Relaxed surfaces of ScZn3CuPt9Ni2 (Pmmm)

Miller indices refer to the conventional cell with roughly a = 5.6 Å, b = 5.6 Å, c = 7.3 Å. A slab's termination, or an adsorbate's site, needn't be the most stable one. Unless it was free, the lattice is the bulk crystal's, which may come from another functional.

A (101) slab (4 Cu, 8 Ni, 36 Pt, 4 Sc and 12 Zn atoms), relaxed in RPBE with the first 32 atoms held:
64
Lattice="5.6376 0 0 0 18.8214 0 0 0 21.7727" pbc="T T F"
Zn 2.819 4.655 6.033
Zn 2.819 14.066 6.033
Sc 0 9.335 6.142
Sc 0 18.746 6.142
Pt 2.819 9.386 6.228
Pt 2.819 18.797 6.228
Pt 1.421 2.352 6.28
Pt 4.216 2.352 6.28
Ni 0 4.641 6.311
Pt 1.421 6.906 6.328
Pt 4.216 6.906 6.328
Pt 1.421 11.763 6.28
Pt 4.216 11.763 6.28
Ni 0 14.051 6.311
Pt 1.421 16.316 6.328
Pt 4.216 16.316 6.328
Pt 1.409 4.094 8.414
Pt 4.228 4.094 8.414
Pt 1.409 13.505 8.414
Pt 4.228 13.505 8.414
Cu 0 1.692 8.485
Zn 2.819 1.692 8.485
Zn 0 6.397 8.485
Ni 2.819 6.397 8.485
Cu 0 11.103 8.485
Zn 2.819 11.103 8.485
Zn 0 15.808 8.485
Ni 2.819 15.808 8.485
Pt 1.409 8.701 8.557
Pt 4.228 8.701 8.557
Pt 1.409 18.112 8.557
Pt 4.228 18.112 8.557
Pt 1.395 0.917 10.74
Pt 4.242 0.917 10.74
Pt 2.819 3.352 10.702
Pt 1.406 5.774 10.685
Pt 4.231 5.774 10.685
Ni 0 8.069 10.722
Zn 2.819 8.052 10.743
Pt 1.395 10.328 10.74
Pt 4.242 10.328 10.74
Pt 2.819 12.762 10.702
Pt 1.406 15.185 10.685
Pt 4.231 15.185 10.685
Ni 0 17.48 10.722
Zn 2.819 17.462 10.743
Sc 0 3.36 10.77
Sc 0 12.771 10.77
Ni 2.819 0.324 12.886
Pt 1.408 7.464 12.884
Pt 4.23 7.464 12.884
Ni 2.819 9.735 12.886
Pt 1.408 16.875 12.884
Pt 4.23 16.875 12.884
Zn 0 0.344 13.049
Pt 1.402 2.68 13.015
Pt 4.235 2.68 13.015
Zn 2.819 5.041 12.964
Cu 0 5.102 13.006
Zn 0 9.754 13.049
Pt 1.402 12.091 13.015
Pt 4.235 12.091 13.015
Cu 0 14.512 13.006
Zn 2.819 14.451 12.964

A (101) slab with H added as an adsorbate (4 Cu, 1 H, 8 Ni, 36 Pt, 4 Sc and 12 Zn atoms, net moment 0.1 μB), relaxed in RPBE with the first 32 atoms held:
65
Lattice="5.6376 0 0 0 18.8214 0 0 0 21.7727" pbc="T T F"
Zn 0 0.39 6.202
Pt 1.396 2.729 6.242
Pt 4.241 2.729 6.242
Zn 0 9.801 6.202
Pt 1.396 12.14 6.242
Pt 4.241 12.14 6.242
Ni 2.819 0.374 6.349
Cu 0 5.141 6.261
Zn 2.819 5.087 6.284
Ni 2.819 9.784 6.349
Zn 2.819 14.497 6.284
Cu 0 14.551 6.261
Pt 1.41 7.517 6.369
Pt 4.227 7.517 6.369
Pt 1.41 16.928 6.369
Pt 4.227 16.928 6.369
Pt 1.409 0.949 8.502
Pt 4.228 0.949 8.502
Sc 0 3.384 8.529
Pt 2.819 3.384 8.529
Ni 0 8.09 8.529
Zn 2.819 8.09 8.529
Pt 1.409 10.36 8.502
Pt 4.228 10.36 8.502
Sc 0 12.795 8.529
Pt 2.819 12.795 8.529
Ni 0 17.5 8.529
Zn 2.819 17.5 8.529
Pt 1.409 5.819 8.557
Pt 4.228 5.819 8.557
Pt 1.409 15.23 8.557
Pt 4.228 15.23 8.557
Zn 0.003 6.422 10.736
Ni 2.815 6.429 10.73
Pt 1.394 8.742 10.713
Pt 4.243 8.743 10.714
Zn 2.817 11.122 10.749
Ni 2.814 15.849 10.724
Zn 5.631 15.844 10.73
Pt 1.394 18.159 10.722
Pt 4.236 18.17 10.733
Cu 0.012 1.692 10.785
Zn 2.811 1.708 10.759
Pt 1.424 4.128 10.846
Pt 4.217 4.141 10.834
Cu 0 11.099 10.784
Pt 1.419 13.555 10.837
Pt 4.214 13.553 10.836
Pt 4.227 2.393 12.948
Ni 0.002 4.673 12.927
Pt 1.421 6.927 12.902
Pt 4.215 6.924 12.901
Ni 5.628 14.066 12.932
Pt 1.413 16.314 12.893
Pt 4.205 16.327 12.894
Pt 1.424 2.398 13.003
Pt 2.818 9.407 13.028
Pt 1.421 11.788 12.96
Pt 4.215 11.785 12.962
Sc 5.637 9.355 13.128
Pt 2.834 18.792 13.088
Sc 5.626 18.758 13.112
Zn 2.822 4.682 13.224
Zn 2.821 14.078 13.227
H 1.887 1.07 14.141

A (101) slab with H added as an adsorbate (4 Cu, 1 H, 8 Ni, 36 Pt, 4 Sc and 12 Zn atoms, net moment 0.3 μB), relaxed in RPBE with the first 32 atoms held:
65
Lattice="5.6376 0 0 0 18.8214 0 0 0 21.7727" pbc="T T F"
Zn 0 0.39 6.202
Pt 1.396 2.729 6.242
Pt 4.241 2.729 6.242
Zn 0 9.801 6.202
Pt 1.396 12.14 6.242
Pt 4.241 12.14 6.242
Ni 2.819 0.374 6.349
Cu 0 5.141 6.261
Zn 2.819 5.087 6.284
Ni 2.819 9.784 6.349
Zn 2.819 14.497 6.284
Cu 0 14.551 6.261
Pt 1.41 7.517 6.369
Pt 4.227 7.517 6.369
Pt 1.41 16.928 6.369
Pt 4.227 16.928 6.369
Pt 1.409 0.949 8.502
Pt 4.228 0.949 8.502
Sc 0 3.384 8.529
Pt 2.819 3.384 8.529
Ni 0 8.09 8.529
Zn 2.819 8.09 8.529
Pt 1.409 10.36 8.502
Pt 4.228 10.36 8.502
Sc 0 12.795 8.529
Pt 2.819 12.795 8.529
Ni 0 17.5 8.529
Zn 2.819 17.5 8.529
Pt 1.409 5.819 8.557
Pt 4.228 5.819 8.557
Pt 1.409 15.23 8.557
Pt 4.228 15.23 8.557
Zn 2.819 1.709 10.742
Zn 0 6.432 10.737
Ni 2.819 6.435 10.731
Pt 1.395 8.748 10.715
Pt 4.243 8.748 10.715
Zn 2.819 11.129 10.748
Zn 0 15.862 10.725
Ni 2.819 15.861 10.723
Pt 1.403 18.183 10.741
Pt 4.234 18.183 10.741
Cu 0 1.694 10.791
Pt 1.421 4.146 10.838
Pt 4.217 4.146 10.838
Cu 0 11.103 10.785
Pt 1.421 13.56 10.835
Pt 4.217 13.56 10.835
Ni 0 4.675 12.929
Pt 1.423 6.929 12.903
Pt 4.214 6.929 12.903
Ni 0 14.07 12.931
Pt 1.423 16.317 12.89
Pt 4.215 16.317 12.89
Pt 1.431 2.396 12.953
Pt 4.206 2.396 12.953
Pt 2.819 9.412 13.027
Pt 1.421 11.791 12.961
Pt 4.217 11.791 12.961
Sc 0 9.357 13.127
Sc 0 18.765 13.128
Pt 2.819 18.803 13.139
Zn 2.819 4.688 13.232
Zn 2.819 14.079 13.229
H 2.819 0.296 14.692

A (101) slab with OH added as an adsorbate (4 Cu, 1 H, 8 Ni, 1 O, 36 Pt, 4 Sc and 12 Zn atoms), relaxed in RPBE with the first 32 atoms held:
66
Lattice="5.6376 0 0 0 18.8214 0 0 0 21.7727" pbc="T T F"
Zn 0 0.39 6.202
Pt 1.396 2.729 6.242
Pt 4.241 2.729 6.242
Zn 0 9.801 6.202
Pt 1.396 12.14 6.242
Pt 4.241 12.14 6.242
Ni 2.819 0.374 6.349
Cu 0 5.141 6.261
Zn 2.819 5.087 6.284
Ni 2.819 9.784 6.349
Zn 2.819 14.497 6.284
Cu 0 14.551 6.261
Pt 1.41 7.517 6.369
Pt 4.227 7.517 6.369
Pt 1.41 16.928 6.369
Pt 4.227 16.928 6.369
Pt 1.409 0.949 8.502
Pt 4.228 0.949 8.502
Sc 0 3.384 8.529
Pt 2.819 3.384 8.529
Ni 0 8.09 8.529
Zn 2.819 8.09 8.529
Pt 1.409 10.36 8.502
Pt 4.228 10.36 8.502
Sc 0 12.795 8.529
Pt 2.819 12.795 8.529
Ni 0 17.5 8.529
Zn 2.819 17.5 8.529
Pt 1.409 5.819 8.557
Pt 4.228 5.819 8.557
Pt 1.409 15.23 8.557
Pt 4.228 15.23 8.557
Zn 0 6.423 10.727
Ni 2.819 6.431 10.724
Pt 1.387 8.737 10.708
Pt 4.253 8.738 10.709
Zn 2.819 11.12 10.735
Zn 0 15.846 10.739
Ni 2.819 15.85 10.73
Pt 1.394 18.162 10.717
Pt 4.244 18.162 10.717
Cu 0 1.692 10.789
Zn 2.819 1.711 10.752
Pt 1.422 4.136 10.833
Pt 4.216 4.136 10.832
Cu 0.001 11.068 10.809
Pt 1.42 13.56 10.827
Pt 4.218 13.56 10.827
Ni 5.637 4.677 12.921
Pt 1.425 6.927 12.875
Pt 4.211 6.928 12.874
Pt 1.425 11.829 12.94
Pt 4.213 11.828 12.939
Ni 0 14.098 12.927
Pt 1.424 16.349 12.904
Pt 4.213 16.349 12.904
Pt 2.819 0.015 13.029
Pt 1.421 2.394 12.966
Pt 4.216 2.394 12.966
Pt 2.816 9.435 12.959
Sc 0 18.778 13.132
Zn 2.819 4.69 13.219
Zn 2.819 14.105 13.23
Sc 5.634 9.357 13.58
O 5.583 9.295 15.446
H 5.28 9.279 16.36

A (101) slab (4 Cu, 8 Ni, 36 Pt, 4 Sc and 12 Zn atoms), relaxed in RPBE with the first 32 atoms held:
64
Lattice="5.6376 0 0 0 18.8214 0 0 0 21.7727" pbc="T T F"
Zn 0 0.39 6.202
Pt 1.396 2.729 6.242
Pt 4.241 2.729 6.242
Zn 0 9.801 6.202
Pt 1.396 12.14 6.242
Pt 4.241 12.14 6.242
Ni 2.819 0.374 6.349
Cu 0 5.141 6.261
Zn 2.819 5.087 6.284
Ni 2.819 9.784 6.349
Zn 2.819 14.497 6.284
Cu 0 14.551 6.261
Pt 1.41 7.517 6.369
Pt 4.227 7.517 6.369
Pt 1.41 16.928 6.369
Pt 4.227 16.928 6.369
Pt 1.409 0.949 8.502
Pt 4.228 0.949 8.502
Sc 0 3.384 8.529
Pt 2.819 3.384 8.529
Ni 0 8.09 8.529
Zn 2.819 8.09 8.529
Pt 1.409 10.36 8.502
Pt 4.228 10.36 8.502
Sc 0 12.795 8.529
Pt 2.819 12.795 8.529
Ni 0 17.5 8.529
Zn 2.819 17.5 8.529
Pt 1.409 5.819 8.557
Pt 4.228 5.819 8.557
Pt 1.409 15.23 8.557
Pt 4.228 15.23 8.557
Zn 2.819 1.711 10.75
Zn 0 6.427 10.738
Ni 2.819 6.434 10.728
Pt 1.396 8.744 10.712
Pt 4.242 8.744 10.712
Zn 0 15.838 10.738
Ni 2.819 15.844 10.729
Pt 1.394 18.156 10.716
Pt 4.243 18.156 10.716
Cu 0 1.689 10.787
Pt 1.422 4.142 10.838
Pt 4.216 4.142 10.838
Cu 0 11.102 10.783
Zn 2.819 11.121 10.752
Pt 1.421 13.553 10.837
Pt 4.216 13.553 10.838
Ni 0 4.667 12.932
Pt 1.423 6.925 12.904
Pt 4.214 6.925 12.904
Ni 0 14.077 12.933
Pt 1.423 16.336 12.902
Pt 4.214 16.336 12.902
Pt 2.819 0.001 13.03
Pt 1.422 2.381 12.963
Pt 4.216 2.381 12.963
Pt 2.819 9.412 13.029
Pt 1.422 11.791 12.962
Pt 4.215 11.791 12.962
Sc 0 9.358 13.127
Sc 0 18.768 13.131
Zn 2.819 4.677 13.224
Zn 2.819 14.089 13.225
